Relaxed surfaces of RbHf2Sc2N5 (R-3m)

Miller indices refer to the conventional cell with roughly a = 3.2 Å, c = 43.6 Å. A slab's termination, or an adsorbate's site, needn't be the most stable one. Unless it was free, the lattice is the bulk crystal's, which may come from another functional.

A (0001) slab (4 Hf, 10 N, 2 Rb and 4 Sc atoms), relaxed in r2SCAN:
20
Lattice="3.2374 0 0 0 5.6073 0 0 0 30.4283" pbc="T T F"
Rb 0 0.072 8.194
N 1.619 4.697 10.242
N 0 1.843 10.287
Hf 0 3.722 11.173
Hf 1.619 0.946 11.255
N 1.619 2.808 12.643
N 0 5.604 12.665
Sc 0 1.874 13.931
Sc 1.619 4.668 13.912
N 1.619 0.935 15.214
N 0 3.738 15.214
Sc 1.619 2.808 16.517
Sc 0 5.603 16.497
N 0 1.873 17.763
N 1.619 4.669 17.785
Hf 1.619 0.924 19.173
Hf 0 3.754 19.256
N 0 0.026 20.141
N 1.619 2.779 20.186
Rb 0 1.797 22.234

A (1 0 -1 10) slab (10 Hf, 25 N, 5 Rb and 10 Sc atoms), relaxed in r2SCAN:
50
Lattice="3.2374 0 0 0 17.2746 0 0 0 26.2467" pbc="T T F"
Rb 1.619 6.679 7.638
N 0 9.212 7.939
Hf 1.619 10.418 8.254
N 0 12.249 8.399
Sc 1.619 13.692 8.519
N 0 15.341 8.615
N 0 1.157 8.704
Sc 1.619 16.816 8.68
Hf 1.619 2.745 8.79
N 0 4.098 8.77
N 1.619 10.579 10.339
Rb 0 8.115 10.56
Hf 0 11.88 10.605
N 1.619 13.636 10.698
Sc 0 15.162 10.785
Sc 0 1.059 10.928
N 1.619 2.7 10.873
Hf 0 4.488 10.858
N 1.619 16.801 10.859
N 1.619 5.749 11.127
N 0 12.12 12.738
Hf 1.619 13.398 13.002
N 0 1.053 13.123
Sc 1.619 2.694 13.149
Rb 1.619 9.691 13.123
N 0 15.159 13.056
Sc 1.619 16.688 13.097
N 0 4.223 13.19
Hf 1.619 5.984 13.245
N 0 7.261 13.509
N 1.619 13.632 15.12
Sc 0 1.048 15.319
N 1.619 2.581 15.388
Hf 0 14.893 15.389
N 1.619 16.681 15.374
Sc 0 4.219 15.462
N 1.619 5.746 15.549
Hf 0 7.501 15.642
Rb 0 11.267 15.686
N 1.619 8.803 15.908
N 0 0.949 17.543
N 0 15.284 17.477
Hf 1.619 16.637 17.457
Sc 1.619 2.566 17.566
N 0 4.04 17.632
Sc 1.619 5.689 17.727
N 0 7.132 17.848
Hf 1.619 8.963 17.993
N 0 10.169 18.307
Rb 1.619 12.703 18.609
